Relaxed crystal structures

Ni2MnAl (I4/mmm), relaxed in r2SCAN:
{"group": "I4/mmm", "cell": {"a": 3.958, "c": 6.121}, "sites": [["Al", "2a", 0, 0, 0], ["Mn", "2b", 0, 0, 0.5], ["Ni", "4d", 0, 0.5, 0.25]]}

Ni2MnIn (I4/mmm), relaxed in r2SCAN:
{"group": "I4/mmm", "cell": {"a": 4.117, "c": 6.463}, "sites": [["In", "2a", 0, 0, 0], ["Mn", "2b", 0, 0, 0.5], ["Ni", "4d", 0, 0.5, 0.25]]}

Ni2ZnGa (Fm-3m), no spin, relaxed in r2SCAN:
{"group": "Fm-3m", "cell": {"a": 5.725}, "sites": [["Ni", "8c", 0.25, 0.25, 0.25], ["Zn", "4a", 0, 0, 0], ["Ga", "4b", 0.5, 0.5, 0.5]]}
